Relaxed structures from a DFT study of a regular O atom near the interface of amorphous Al2O3 on amorphous InGaZnO4

They can include metastable forms and reference structures, such as a clean host or a free molecule. Learned potentials proposed many of the starting structures, and made any amorphous part.

A reaction's end (Al52Ga20HIn20O158Zn20, charge +1), relaxed in HSE06:
271
Lattice="11 0 0 0 11 0 0 0 25.6374" pbc="T T T"
O 7.574 9.464 0.221
O 0.26 9.905 0.222
Ga 8.3 3.75 0.296
In 2.584 3.953 0.482
O 5.685 7.191 0.621
Zn 6.921 0.232 0.656
Zn 3.542 0.549 0.666
In 9.405 9.073 1.038
Ga 5.684 5.31 1.054
O 8.976 5.324 1.071
In 10.949 6.131 1.145
In 3.571 7.517 1.061
O 1.387 7.71 1.117
O 5.841 3.231 1.163
O 3.833 5.395 1.289
O 3.063 2.213 1.635
O 9.083 2.679 1.605
Zn 10.992 2.887 1.61
O 3.332 9.822 1.591
O 0.393 0.955 1.719
Zn 1.454 9.647 1.813
O 0.914 4.476 2.182
O 5.818 0.291 2.332
O 9.649 7.536 2.513
O 8.793 10.573 2.466
Ga 5.799 2.116 2.555
O 6.374 5.578 2.844
Zn 8.435 5.804 2.916
Ga 10.358 0.295 3.066
O 4.284 7.71 3.066
Ga 2.843 2.025 3.43
Zn 8.844 2.868 3.503
O 0.398 9.728 3.481
In 4.257 9.887 3.469
O 1.053 6.715 3.713
O 7.149 2.076 3.813
O 4.596 2.678 3.873
Ga 10.738 7.979 3.94
Zn 4.981 4.687 3.951
Ga 1.346 4.874 3.963
In 7.361 10.916 4.103
O 2.907 0.364 4.159
Zn 2.871 7.121 4.25
O 9.304 4.554 4.253
In 6.005 7.338 4.264
O 1.642 3.013 4.358
O 6.008 9.397 4.423
O 10.109 1.458 4.471
O 3.206 5.189 4.567
O 7.885 6.911 4.979
Zn 1.589 10.185 5.022
O 2.949 8.834 5.117
Ga 5.719 2.425 5.477
O 6.16 4.235 5.512
O 8.725 10.072 5.475
Zn 0.132 2.954 5.651
O 10.616 8.126 5.737
O 6.593 0.902 5.932
O 0.854 4.91 5.895
In 8.23 5.021 5.928
O 5.06 6.856 6.114
In 9.759 0.534 6.448
In 2.791 4.049 6.372
In 8.632 8.232 6.525
O 4.161 2.347 6.581
Zn 0.267 6.549 6.701
O 0.801 10.741 6.722
In 3.859 8.305 6.906
O 9.756 2.589 7.037
Zn 2.768 0.953 7.064
O 1.51 2.522 7.162
Zn 5.627 5.397 7.349
O 4.158 10.408 7.268
O 9.371 6.325 7.351
O 1.722 7.708 7.609
In 6.375 10.822 7.637
O 7.428 4.427 7.76
O 7.068 8.829 7.794
Ga 0.818 9.319 7.913
O 3.993 4.509 8.015
O 8.443 0.427 8.128
In 8.086 2.554 8.468
Ga 4.424 2.722 8.542
O 6.088 1.883 8.65
O 10.142 9.092 8.682
In 0.242 3.01 8.765
Zn 8.537 5.523 8.981
O 4.191 8.341 9.002
O 3.338 1.178 9.11
Ga 3.885 10.245 9.15
O 5.931 6.118 9.258
O 1.983 9.79 9.346
O 10.948 1.146 9.644
O 9.426 3.793 9.606
Zn 2.274 7.62 9.562
In 6.286 8.144 9.604
O 5.693 10.367 9.775
In 9.374 10.9 9.946
O 1.663 3.899 9.966
Zn 1.667 0.529 10.141
O 8.338 7.052 10.227
Ga 9.987 7.918 10.156
Ga 4.703 5.292 10.333
O 4.52 3.433 10.369
O 0.501 6.956 10.387
Zn 6.149 1.212 10.526
O 8.095 1.466 10.596
O 3.244 6.448 10.758
Ga 2.855 3.021 11.144
O 9.748 9.378 11.333
In 1.185 5.346 11.534
In 9.227 2.844 11.636
O 2.178 1.427 11.733
Zn 7.559 6.274 11.95
O 3.375 9.317 11.92
O 5.467 5.864 12.016
Ga 4.244 7.519 11.981
O 5.899 8.464 11.969
O 5.294 1.18 12.227
O 10.935 3.739 12.183
O 8.104 4.48 12.4
Zn 5.003 10.304 12.413
O 2.778 4.266 12.459
H 5.89 4.304 12.833
O 10.129 1.188 12.87
Ga 0.969 1.302 13.108
Ga 9.791 8.917 13.121
O 8.298 7.732 13.226
O 0.558 8.261 13.444
Ga 2.245 9.142 13.358
Zn 3.982 5.174 13.536
O 0.654 5.607 13.647
O 3.366 7.221 13.552
Ga 5.945 2.002 13.68
O 5.756 3.883 13.71
Ga 6.694 8.432 13.783
Al 0.081 3.998 13.931
O 7.748 2.253 13.96
O 1.522 10.774 13.962
Al 7.92 4.064 14.095
O 6.248 10.186 14.089
O 1.078 2.626 14.346
O 9.494 9.917 14.608
Al 0.657 6.96 14.676
In 9.309 1.042 14.837
O 9.554 3.899 14.847
O 7.461 5.534 15.031
O 3.084 9.196 15.083
O 5.759 7.598 15.24
O 5.315 1.481 15.359
Al 3.653 7.504 15.383
O 4.143 5.692 15.452
O 10.202 7.216 15.609
Al 1.963 10.432 15.708
Al 6.181 10.941 15.688
O 1.985 6.754 15.767
O 3.084 3.423 15.879
Al 5.851 5.716 15.866
Al 1.413 2.532 16.12
Al 8.64 6.472 16.067
Al 9.841 8.955 16.075
O 7.822 0.287 16.24
Al 2.455 5.051 16.195
O 2.268 1.012 16.323
O 0.714 4.269 16.346
O 10.553 1.882 16.409
O 8.197 8.228 16.365
O 0.471 9.652 16.393
Al 4.586 2.748 16.453
Al 9.886 3.582 16.691
O 5.805 4.059 16.687
O 5.523 9.752 16.794
Al 6.526 8.229 16.947
O 8.111 2.771 17.23
O 8.926 5.118 17.191
O 3.963 7.676 17.313
O 6.664 6.387 17.365
Al 7.31 4.268 17.615
O 2.727 10.148 17.667
Al 7.914 1.13 17.795
O 2.584 5.226 17.941
Al 4.201 9.318 17.876
O 4.307 1.922 17.954
O 1.541 2.546 18.113
Al 0.979 9.568 18.109
Al 2.634 1.042 18.175
Al 2.758 6.894 18.39
O 10.303 3.482 18.533
Al 1.134 4.311 18.58
O 1.381 7.939 18.586
O 10.188 9.074 18.567
O 6.493 0.52 18.656
Al 10.902 1.784 18.724
O 6.74 8.489 18.717
O 9.348 0.79 18.755
O 0.882 0.189 18.857
O 0.095 5.741 18.86
Al 9.453 5.032 19.23
Al 7.202 6.769 19.151
O 7.456 4.717 19.317
O 8.934 6.815 19.335
Al 10.69 7.417 19.284
Al 5.124 1.483 19.497
O 4.558 9.336 19.644
Al 9.488 10.283 19.667
Al 6.386 9.953 19.813
O 3.356 0.846 19.894
O 3.475 6.755 19.992
O 1.842 4.262 20.337
O 5.956 6.373 20.351
O 0.45 1.892 20.491
O 5.989 2.787 20.459
O 8.001 10.166 20.514
Al 0.975 0.176 20.748
Al 6.148 4.607 20.792
Al 4.864 7.751 20.774
O 2.056 9.736 20.849
O 5.584 0.336 20.896
O 9.77 4.699 20.953
O 0.11 7.449 21.005
Al 3.751 10.428 20.974
Al 2.943 5.463 21.06
O 10.443 10.353 21.097
Al 1.301 3.014 21.473
O 6.221 8.772 21.455
O 4.369 4.552 21.627
Al 6.605 1.654 21.823
Al 0.068 5.765 21.822
Al 1.659 8.159 21.778
O 3.629 8.295 22.01
Al 7.599 9.617 22.144
O 8.262 2.342 22.249
O 1.841 6.286 22.166
O 7.182 4.848 22.3
Al 8.866 4.197 22.397
O 2.683 2.449 22.495
O 1.002 0.434 22.553
O 0.452 3.989 22.64
O 3.866 10.942 22.764
Al 4.14 3.351 22.908
Al 10.604 10.224 22.886
O 7.002 0.105 23.013
O 9.059 9.069 22.997
O 5.604 2.379 23.126
O 9.787 5.929 23.092
Al 2.464 0.852 23.311
O 0.756 8.834 23.274
O 5.035 6.468 23.557
Al 4.151 7.933 23.634
Al 6.574 5.764 23.7
Al 5.354 10.85 23.731
Al 9.283 7.452 23.761
Al 8.698 1.719 23.864
O 9.987 0.526 24.179
O 9.312 3.539 24.195
O 7.582 7.161 24.184
O 5.37 9.142 24.239
Al 0.097 3.929 24.326
O 4.059 3.475 24.672
O 2.833 8.056 24.764
O 2.139 0.534 24.968
Al 5.715 2.65 25.015
Al 1.041 8.386 25.008
O 6.685 4.615 25.09
O 5.198 0.816 25.226
O 7.502 1.962 25.174
O 1 5.126 25.22
O 10.266 7.654 25.227
Al 6.558 8.221 25.181
O 0.57 2.565 25.327
Al 0.429 0.739 25.486

A reaction's end (Al52Ga20HIn20O158Zn20, charge +1), relaxed in HSE06:
271
Lattice="11 0 0 0 11 0 0 0 25.6374" pbc="T T T"
O 7.567 9.468 0.224
O 0.249 9.911 0.232
Ga 8.294 3.753 0.302
In 2.579 3.958 0.49
O 5.682 7.199 0.625
Zn 6.91 0.234 0.658
Zn 3.528 0.557 0.666
In 9.397 9.076 1.044
Ga 5.681 5.317 1.052
O 8.978 5.327 1.068
In 10.95 6.135 1.141
In 3.566 7.522 1.06
O 1.383 7.716 1.117
O 5.838 3.234 1.166
O 3.831 5.4 1.295
O 3.059 2.217 1.641
O 9.079 2.683 1.609
Zn 10.99 2.893 1.62
O 3.329 9.833 1.596
O 0.389 0.961 1.726
Zn 1.452 9.652 1.815
O 0.919 4.484 2.183
O 5.822 0.3 2.34
O 9.656 7.536 2.513
O 8.794 10.572 2.475
Ga 5.802 2.123 2.561
O 6.379 5.58 2.839
Zn 8.445 5.802 2.914
Ga 10.36 0.295 3.075
O 4.286 7.715 3.059
Ga 2.845 2.032 3.438
Zn 8.857 2.863 3.511
O 0.403 9.73 3.485
In 4.261 9.894 3.47
O 1.066 6.715 3.722
O 7.151 2.092 3.822
O 4.599 2.687 3.878
Zn 4.98 4.696 3.946
Ga 10.749 7.978 3.939
Ga 1.348 4.873 3.972
In 7.368 10.925 4.114
O 2.92 0.376 4.177
O 9.327 4.556 4.243
In 6.026 7.345 4.234
Zn 2.888 7.117 4.256
O 1.628 3.012 4.353
O 6.017 9.4 4.416
O 10.111 1.455 4.481
O 3.209 5.182 4.583
O 7.896 6.91 4.977
Zn 1.596 10.186 5.019
O 2.958 8.839 5.11
Ga 5.735 2.439 5.476
O 6.168 4.254 5.506
O 8.732 10.08 5.486
Zn 0.159 2.95 5.675
O 10.625 8.135 5.735
O 6.592 0.91 5.934
O 0.87 4.918 5.911
In 8.271 5.02 5.925
O 5.052 6.856 6.061
In 2.807 4.086 6.413
In 9.782 0.529 6.463
In 8.64 8.234 6.526
O 4.177 2.386 6.595
Zn 0.279 6.564 6.702
O 0.836 10.75 6.727
In 3.894 8.318 6.885
Zn 2.779 0.963 7.049
O 9.787 2.582 7.053
O 1.542 2.551 7.188
Zn 5.668 5.395 7.266
O 9.382 6.326 7.342
O 4.185 10.418 7.254
O 1.743 7.703 7.606
In 6.398 10.832 7.644
O 7.465 4.386 7.737
O 7.079 8.84 7.793
Ga 0.858 9.326 7.922
O 8.464 0.418 8.137
O 4.046 4.533 8.068
In 8.111 2.542 8.501
Ga 4.444 2.692 8.548
O 6.106 1.859 8.663
O 10.185 9.088 8.68
In 0.244 3.015 8.787
Zn 8.534 5.516 8.966
O 4.203 8.339 8.975
O 3.348 1.165 9.088
O 5.998 6.149 9.131
Ga 3.9 10.241 9.132
O 2.012 9.783 9.36
Zn 2.31 7.563 9.545
O 10.97 1.126 9.609
O 9.439 3.797 9.64
In 6.292 8.149 9.604
O 5.691 10.353 9.804
O 1.663 3.908 9.994
In 9.392 10.904 9.963
Zn 1.689 0.536 10.125
Ga 4.738 5.263 10.128
O 8.412 7.063 10.197
Ga 10.061 7.919 10.15
O 4.525 3.411 10.358
O 0.562 6.932 10.415
Zn 6.15 1.203 10.561
O 8.098 1.467 10.59
O 3.374 6.424 10.712
Ga 2.873 3.033 11.167
O 9.787 9.377 11.325
In 1.106 5.269 11.589
O 2.18 1.428 11.724
In 9.198 2.82 11.712
O 5.755 5.692 11.779
Zn 7.783 6.29 11.921
O 5.852 8.362 11.948
Ga 4.173 7.52 11.981
O 3.337 9.278 11.969
O 5.231 1.184 12.23
O 10.966 3.609 12.275
H 5.857 4.897 12.346
O 8.207 4.516 12.437
Zn 4.976 10.3 12.441
O 2.775 4.277 12.483
O 10.091 1.102 12.841
Ga 0.919 1.34 13.059
Ga 9.769 8.972 13.124
O 8.294 7.772 13.206
Ga 2.146 9.232 13.346
O 0.535 8.271 13.438
O 0.474 5.62 13.615
O 3.549 6.995 13.564
Ga 5.85 2.111 13.658
Zn 4.003 4.956 13.704
O 7.693 2.219 13.832
O 5.77 3.954 13.822
Ga 6.651 8.371 13.768
O 1.495 10.827 13.976
Al 0.036 3.987 14.066
Al 7.769 4.057 14.075
O 6.206 10.128 14.059
O 1.034 2.57 14.363
O 9.482 9.943 14.625
Al 0.602 6.956 14.663
In 9.265 1.091 14.817
O 9.439 3.761 14.869
O 7.472 5.56 15.05
O 3.032 9.138 15.021
O 5.274 1.466 15.336
O 5.747 7.571 15.251
Al 3.65 7.453 15.359
O 4.126 5.668 15.595
O 10.178 7.226 15.634
Al 6.151 10.935 15.637
O 1.962 6.725 15.698
Al 1.963 10.421 15.715
O 3.067 3.417 15.856
Al 5.853 5.675 15.876
Al 1.398 2.518 16.112
O 0.654 4.269 16.145
Al 8.615 6.484 16.107
Al 9.823 8.967 16.08
O 7.781 0.317 16.209
Al 2.414 5.041 16.195
O 2.264 1.006 16.328
Al 4.582 2.744 16.437
O 8.179 8.249 16.381
O 0.465 9.643 16.389
O 10.546 1.861 16.48
Al 9.839 3.561 16.695
O 5.809 4.036 16.734
O 5.502 9.751 16.771
Al 6.502 8.225 16.936
O 8.921 5.114 17.212
O 8.107 2.765 17.27
O 3.928 7.677 17.312
O 6.67 6.383 17.373
Al 7.304 4.261 17.644
O 2.717 10.136 17.642
Al 7.886 1.114 17.786
O 4.295 1.927 17.948
O 2.49 5.222 17.937
Al 4.193 9.313 17.869
O 1.537 2.579 18.081
Al 0.97 9.564 18.102
Al 2.625 1.052 18.164
Al 2.736 6.885 18.391
O 10.315 3.499 18.528
Al 10.88 1.773 18.646
O 1.364 7.937 18.593
O 10.181 9.079 18.572
O 6.471 0.51 18.658
O 9.325 0.776 18.743
Al 1.119 4.296 18.686
O 6.703 8.49 18.713
O 0.882 0.196 18.83
O 0.088 5.74 18.913
Al 9.436 5.04 19.236
Al 7.186 6.777 19.152
O 7.453 4.721 19.341
O 8.919 6.828 19.334
Al 10.676 7.426 19.297
Al 5.11 1.49 19.491
O 4.533 9.34 19.644
Al 9.468 10.282 19.666
Al 6.365 9.955 19.813
O 3.339 0.855 19.886
O 3.463 6.736 19.987
O 0.444 1.906 20.447
O 1.853 4.244 20.378
O 5.943 6.376 20.356
O 5.974 2.791 20.462
O 7.982 10.158 20.512
Al 0.96 0.193 20.725
Al 6.142 4.612 20.8
Al 4.845 7.753 20.767
O 5.563 0.342 20.896
O 2.041 9.75 20.851
O 9.754 4.705 20.959
O 0.088 7.467 21.021
Al 3.736 10.441 20.967
Al 2.938 5.466 21.086
O 10.431 10.369 21.09
Al 1.279 2.986 21.494
O 6.197 8.776 21.457
O 4.367 4.559 21.647
Al 6.592 1.656 21.823
Al 0.048 5.772 21.825
Al 1.643 8.171 21.782
O 3.606 8.282 22.008
Al 7.582 9.615 22.144
O 1.817 6.29 22.17
O 8.25 2.344 22.253
O 7.173 4.85 22.309
Al 8.857 4.196 22.404
O 0.983 0.472 22.534
O 2.676 2.45 22.509
O 0.426 3.976 22.644
O 3.85 10.938 22.763
Al 4.133 3.351 22.919
Al 10.593 10.242 22.877
O 6.988 0.106 23.01
O 9.05 9.075 22.993
O 5.594 2.374 23.131
O 9.777 5.932 23.1
Al 2.449 0.849 23.31
O 0.753 8.863 23.277
O 5.026 6.474 23.572
Al 4.14 7.939 23.633
Al 6.566 5.77 23.705
Al 5.341 10.856 23.729
Al 9.274 7.46 23.76
Al 8.687 1.722 23.869
O 9.98 0.531 24.18
O 9.3 3.539 24.204
O 7.574 7.17 24.183
O 5.36 9.148 24.238
Al 0.086 3.928 24.333
O 4.056 3.479 24.682
O 2.824 8.065 24.765
O 2.123 0.528 24.965
Al 5.707 2.647 25.022
Al 1.033 8.401 25.009
O 6.682 4.622 25.096
O 5.185 0.816 25.229
O 7.492 1.961 25.179
O 0.997 5.126 25.218
O 10.262 7.662 25.224
Al 6.549 8.228 25.18
O 0.561 2.567 25.335
Al 0.417 0.743 25.494
